Relaxed structures from a DFT study of Mo(cyclo[C(CHCH3)CHCHCHCHCH]) adsorbed on Mo(321)

They can include metastable forms and reference structures, such as a clean host or a free molecule. Learned potentials proposed many of the starting structures, and made any amorphous part.

A slab (C8H9Mo67), relaxed in rev-vdW-DF2 with the first 30 atoms held:
84
Lattice="9.9571 0 0 -1.9914 11.1768 0 0 0 25" pbc="T T F"
Mo 0 0 6
Mo 7.966 1.863 6
Mo 5.974 3.726 6
Mo 3.983 5.588 6
Mo 1.991 7.451 6
Mo 0 9.314 6
Mo 2.987 0.532 6.841
Mo 0.996 2.395 6.841
Mo 8.961 4.258 6.841
Mo 6.97 6.121 6.841
Mo 4.978 7.983 6.841
Mo 2.987 9.846 6.841
Mo 5.974 1.065 7.683
Mo 3.983 2.927 7.683
Mo 1.991 4.79 7.683
Mo 0 6.653 7.683
Mo 7.966 8.516 7.683
Mo 5.974 10.379 7.683
Mo 8.961 1.597 8.525
Mo 6.97 3.46 8.525
Mo 4.978 5.322 8.525
Mo 2.987 7.185 8.525
Mo 0.996 9.048 8.525
Mo -0.996 10.911 8.525
Mo 3.983 0.266 9.366
Mo 1.991 2.129 9.366
Mo 0 3.992 9.366
Mo 7.966 5.854 9.366
Mo 5.974 7.717 9.366
Mo 3.983 9.58 9.366
Mo 6.984 0.797 10.219
Mo 5.001 2.657 10.212
Mo 3.008 4.515 10.21
Mo 1.018 6.383 10.207
Mo -0.987 8.249 10.181
Mo 6.981 10.109 10.239
Mo 0.033 1.315 11.036
Mo 0.031 10.632 11.05
Mo 8.012 3.172 11.077
Mo 6.016 5.028 11.072
Mo 4.016 6.902 11.071
Mo 2.021 8.775 11.076
Mo 3.004 1.846 11.873
Mo 1.022 3.706 11.893
Mo -0.945 5.582 11.893
Mo 6.996 7.421 11.892
Mo 5.019 9.295 11.902
Mo 3.039 11.152 11.93
Mo -0.01 8.018 12.694
Mo 7.96 9.849 12.727
Mo 8.002 0.548 12.788
Mo 6.016 2.384 12.777
Mo 4.004 4.238 12.765
Mo 2.039 6.065 12.798
Mo 1.06 1.088 13.529
Mo 8.954 2.966 13.467
Mo 6.961 4.824 13.517
Mo 4.987 6.633 13.499
Mo 2.96 8.458 13.546
Mo 0.931 10.389 13.682
Mo 4.059 1.651 14.247
Mo 7.991 7.154 14.243
Mo 5.942 9.011 14.192
Mo 1.945 3.415 14.318
Mo 0.034 5.356 14.259
Mo 3.984 10.855 14.253
Mo 0.916 7.877 14.982
C -0.484 11.13 15.598
H -1.431 10.614 15.777
C 1.442 1.42 15.859
C 0.711 10.35 15.978
C 1.97 11.149 15.963
C 2.681 2.109 16.243
H 0.519 1.751 16.343
H 2.855 10.587 16.338
C 3.895 1.357 16.407
H 2.604 3.045 16.817
H -1.488 8.655 16.815
C 0.661 9.116 16.773
H 4.746 1.791 16.939
H 1.557 8.999 17.403
C -0.628 8.764 17.503
H -0.526 7.813 18.044
H -0.906 9.547 18.235

A slab (C8H9Mo67), relaxed in rev-vdW-DF2 with the first 30 atoms held:
84
Lattice="9.9571 0 0 -1.9914 11.1768 0 0 0 25" pbc="T T F"
Mo 0 0 6
Mo 7.966 1.863 6
Mo 5.974 3.726 6
Mo 3.983 5.588 6
Mo 1.991 7.451 6
Mo 0 9.314 6
Mo 2.987 0.532 6.841
Mo 0.996 2.395 6.841
Mo 8.961 4.258 6.841
Mo 6.97 6.121 6.841
Mo 4.978 7.983 6.841
Mo 2.987 9.846 6.841
Mo 5.974 1.065 7.683
Mo 3.983 2.927 7.683
Mo 1.991 4.79 7.683
Mo 0 6.653 7.683
Mo 7.966 8.516 7.683
Mo 5.974 10.379 7.683
Mo 8.961 1.597 8.525
Mo 6.97 3.46 8.525
Mo 4.978 5.322 8.525
Mo 2.987 7.185 8.525
Mo 0.996 9.048 8.525
Mo -0.996 10.911 8.525
Mo 3.983 0.266 9.366
Mo 1.991 2.129 9.366
Mo 0 3.992 9.366
Mo 7.966 5.854 9.366
Mo 5.974 7.717 9.366
Mo 3.983 9.58 9.366
Mo 6.989 0.799 10.215
Mo 4.999 2.659 10.222
Mo 3.004 4.517 10.226
Mo 1.014 6.377 10.21
Mo -0.978 8.248 10.197
Mo 6.983 10.111 10.22
Mo 0.043 1.312 11.059
Mo 8.005 3.174 11.067
Mo 6.008 5.029 11.074
Mo 4.022 6.897 11.077
Mo 2.034 8.753 11.072
Mo 0.038 10.627 11.06
Mo 3.027 1.844 11.911
Mo 1.027 3.713 11.919
Mo -0.992 5.579 11.866
Mo 6.995 7.441 11.888
Mo 5.021 9.302 11.893
Mo 3.029 11.153 11.913
Mo -0.012 7.981 12.706
Mo 7.978 9.847 12.749
Mo 7.986 0.544 12.769
Mo 5.991 2.391 12.777
Mo 3.993 4.237 12.801
Mo 2.011 6.097 12.798
Mo 0.982 1.091 13.484
Mo 8.931 2.931 13.47
Mo 6.988 4.818 13.483
Mo 4.985 6.677 13.477
Mo 2.97 8.512 13.544
Mo 0.97 10.384 13.525
Mo 3.965 1.562 14.239
Mo 8.016 7.207 14.24
Mo 5.949 9.044 14.202
Mo 3.956 10.888 14.224
Mo 1.965 3.397 14.294
Mo 0.084 5.299 14.319
Mo 0.805 7.746 15.106
C 1.038 4.52 16.269
H 3.225 6.21 16.278
H 2.099 4.138 16.351
C 1.083 5.965 16.632
C 2.305 6.724 16.564
H 0.234 2.584 16.821
H 3.283 8.643 16.822
C 2.335 8.106 16.876
H 9.015 3.886 16.973
C -0.105 6.675 17.027
C 0.121 3.637 17.117
H -1.043 6.127 17.14
C 1.136 8.802 17.165
C -0.086 8.078 17.252
H 1.148 9.878 17.331
H -1.013 8.595 17.5
H 0.353 3.723 18.195

A slab (C8H9Mo67), relaxed in rev-vdW-DF2 with the first 30 atoms held:
84
Lattice="9.9571 0 0 -1.9914 11.1768 0 0 0 25" pbc="T T F"
Mo 0 0 6
Mo 7.966 1.863 6
Mo 5.974 3.726 6
Mo 3.983 5.588 6
Mo 1.991 7.451 6
Mo 0 9.314 6
Mo 2.987 0.532 6.841
Mo 0.996 2.395 6.841
Mo 8.961 4.258 6.841
Mo 6.97 6.121 6.841
Mo 4.978 7.983 6.841
Mo 2.987 9.846 6.841
Mo 5.974 1.065 7.683
Mo 3.983 2.927 7.683
Mo 1.991 4.79 7.683
Mo 0 6.653 7.683
Mo 7.966 8.516 7.683
Mo 5.974 10.379 7.683
Mo 8.961 1.597 8.525
Mo 6.97 3.46 8.525
Mo 4.978 5.322 8.525
Mo 2.987 7.185 8.525
Mo 0.996 9.048 8.525
Mo -0.996 10.911 8.525
Mo 3.983 0.266 9.366
Mo 1.991 2.129 9.366
Mo 0 3.992 9.366
Mo 7.966 5.854 9.366
Mo 5.974 7.717 9.366
Mo 3.983 9.58 9.366
Mo 6.982 0.795 10.22
Mo 5 2.664 10.22
Mo 3.015 4.525 10.232
Mo 1.016 6.378 10.222
Mo -0.976 8.231 10.21
Mo 6.981 10.105 10.185
Mo 0.034 1.318 11.039
Mo 8.009 3.178 11.055
Mo 6.014 5.031 11.072
Mo 4.027 6.892 11.083
Mo 2.034 8.755 11.08
Mo 0.043 10.613 11.056
Mo 3.029 1.833 11.911
Mo 1.038 3.71 11.91
Mo -0.964 5.584 11.939
Mo 6.979 7.444 11.895
Mo 5.003 9.308 11.869
Mo 3.029 11.159 11.895
Mo 7.981 0.519 12.744
Mo 7.95 9.855 12.658
Mo 5.991 2.402 12.763
Mo 4.003 4.245 12.781
Mo 2.013 6.1 12.804
Mo 0.07 7.956 12.821
Mo 0.973 1.052 13.509
Mo 8.977 2.906 13.464
Mo 6.949 4.755 13.486
Mo 4.986 6.694 13.476
Mo 3.009 8.535 13.488
Mo 0.959 10.37 13.538
Mo 3.94 1.564 14.233
Mo 1.966 3.418 14.242
Mo 3.938 10.895 14.195
Mo -0.031 5.234 14.28
Mo 8.018 7.211 14.382
Mo 6.035 9.081 14.371
Mo -1.151 9.661 14.974
H 6.237 4.365 15.547
C 8.033 5.608 16.105
H 7.618 3.474 16.246
C 7.084 4.432 16.286
H 5.413 6.598 16.292
C 6.194 7.366 16.315
H -0.925 5.38 16.546
C 7.571 6.94 16.504
C 5.801 8.715 16.59
C -1.405 7.954 16.808
H 4.76 8.929 16.836
C 6.818 9.715 16.758
H 6.512 10.729 17.019
H -0.407 7.619 17.102
C 8.174 9.311 17.057
H 6.554 4.491 17.256
H -1.123 9.96 17.644

A slab (C8H9Mo67), relaxed in rev-vdW-DF2 with the first 30 atoms held:
84
Lattice="9.9571 0 0 -1.9914 11.1768 0 0 0 25" pbc="T T F"
Mo 0 0 6
Mo 7.966 1.863 6
Mo 5.974 3.726 6
Mo 3.983 5.588 6
Mo 1.991 7.451 6
Mo 0 9.314 6
Mo 2.987 0.532 6.841
Mo 0.996 2.395 6.841
Mo 8.961 4.258 6.841
Mo 6.97 6.121 6.841
Mo 4.978 7.983 6.841
Mo 2.987 9.846 6.841
Mo 5.974 1.065 7.683
Mo 3.983 2.927 7.683
Mo 1.991 4.79 7.683
Mo 0 6.653 7.683
Mo 7.966 8.516 7.683
Mo 5.974 10.379 7.683
Mo 8.961 1.597 8.525
Mo 6.97 3.46 8.525
Mo 4.978 5.322 8.525
Mo 2.987 7.185 8.525
Mo 0.996 9.048 8.525
Mo -0.996 10.911 8.525
Mo 3.983 0.266 9.366
Mo 1.991 2.129 9.366
Mo 0 3.992 9.366
Mo 7.966 5.854 9.366
Mo 5.974 7.717 9.366
Mo 3.983 9.58 9.366
Mo 6.987 0.802 10.218
Mo 5.001 2.657 10.223
Mo 3.009 4.52 10.219
Mo 1.019 6.373 10.205
Mo -0.983 8.238 10.197
Mo 6.973 10.108 10.221
Mo 0.037 1.311 11.059
Mo 8.002 3.171 11.072
Mo 6.018 5.037 11.08
Mo 4.018 6.903 11.082
Mo 2.031 8.755 11.07
Mo 0.037 10.632 11.05
Mo 3.026 1.84 11.906
Mo 1.039 3.705 11.908
Mo -0.958 5.562 11.906
Mo 6.975 7.447 11.888
Mo 4.998 9.309 11.877
Mo 3.026 11.143 11.917
Mo -0.026 7.998 12.656
Mo 7.957 9.848 12.732
Mo 7.966 0.537 12.785
Mo 5.993 2.384 12.773
Mo 4.003 4.247 12.777
Mo 2.024 6.105 12.812
Mo 0.966 1.081 13.469
Mo 8.927 2.933 13.495
Mo 6.975 4.832 13.495
Mo 4.989 6.679 13.489
Mo 0.949 10.376 13.527
Mo 2.969 8.512 13.552
Mo 3.957 1.552 14.218
Mo 1.968 3.411 14.232
Mo 3.971 10.874 14.236
Mo 0.039 5.295 14.267
Mo 7.98 7.261 14.281
Mo 6.007 9.021 14.291
Mo 0.735 7.767 15.073
C 7.389 8.368 16.225
H 7.175 9.467 16.257
H -0.577 10.312 16.271
C -1.111 8.207 16.522
C -0.197 9.321 16.534
C -0.556 6.923 16.897
H 5.391 7.83 16.902
C 1.158 9.171 16.926
H 1.806 10.049 16.924
H 8.738 6.056 16.974
H 6.561 6.525 17.083
C 0.822 6.768 17.214
C 6.441 7.615 17.165
C 1.692 7.895 17.225
H 1.2 5.779 17.477
H 2.744 7.779 17.483
H 6.596 7.907 18.22

A slab (C8H9Mo67), relaxed in rev-vdW-DF2 with the first 30 atoms held:
84
Lattice="9.9571 0 0 -1.9914 11.1768 0 0 0 25" pbc="T T F"
Mo 0 0 6
Mo 7.966 1.863 6
Mo 5.974 3.726 6
Mo 3.983 5.588 6
Mo 1.991 7.451 6
Mo 0 9.314 6
Mo 2.987 0.532 6.841
Mo 0.996 2.395 6.841
Mo 8.961 4.258 6.841
Mo 6.97 6.121 6.841
Mo 4.978 7.983 6.841
Mo 2.987 9.846 6.841
Mo 5.974 1.065 7.683
Mo 3.983 2.927 7.683
Mo 1.991 4.79 7.683
Mo 0 6.653 7.683
Mo 7.966 8.516 7.683
Mo 5.974 10.379 7.683
Mo 8.961 1.597 8.525
Mo 6.97 3.46 8.525
Mo 4.978 5.322 8.525
Mo 2.987 7.185 8.525
Mo 0.996 9.048 8.525
Mo -0.996 10.911 8.525
Mo 3.983 0.266 9.366
Mo 1.991 2.129 9.366
Mo 0 3.992 9.366
Mo 7.966 5.854 9.366
Mo 5.974 7.717 9.366
Mo 3.983 9.58 9.366
Mo 6.987 0.797 10.209
Mo 4.994 2.657 10.218
Mo 3.011 4.52 10.215
Mo 1.019 6.384 10.209
Mo -0.987 8.246 10.181
Mo 6.978 10.108 10.232
Mo 0.03 10.618 11.048
Mo 0.044 1.31 11.065
Mo 8 3.171 11.072
Mo 6.015 5.038 11.064
Mo 4.018 6.908 11.082
Mo 2.043 8.765 11.072
Mo 3.005 1.844 11.888
Mo 1.041 3.712 11.906
Mo -0.951 5.571 11.903
Mo 7.001 7.442 11.891
Mo 5.027 9.306 11.912
Mo 3.005 11.164 11.869
Mo -0.005 7.994 12.689
Mo 7.987 0.545 12.78
Mo 5.983 2.386 12.755
Mo 4.013 4.219 12.774
Mo 2.048 6.097 12.793
Mo 7.966 9.841 12.773
Mo 0.975 1.111 13.465
Mo 8.918 2.955 13.489
Mo 6.954 4.812 13.502
Mo 5.005 6.63 13.484
Mo 3.011 8.499 13.61
Mo 1.009 10.39 13.567
Mo 1.966 3.412 14.235
Mo 5.963 8.982 14.249
Mo 4.052 10.965 14.243
Mo 3.899 1.508 14.308
Mo 0.015 5.355 14.268
Mo 7.978 7.15 14.259
Mo 0.872 7.827 14.949
C 3.977 9.451 16.046
C 1.539 11.047 16.066
C 2.65 8.765 16.165
H -1.261 10.354 16.245
C 4.866 0.488 16.272
H 4.838 8.823 16.364
C 1.472 9.602 16.371
C 4.034 10.839 16.44
H 2.697 0.424 16.513
H 4.913 1.489 16.724
H 2.697 7.848 16.774
C 0.287 8.959 16.837
H 6.945 0.084 16.855
C -0.986 9.715 17.102
H 8.134 9.02 17.267
H 0.463 8.084 17.486
H -0.904 10.36 17.997
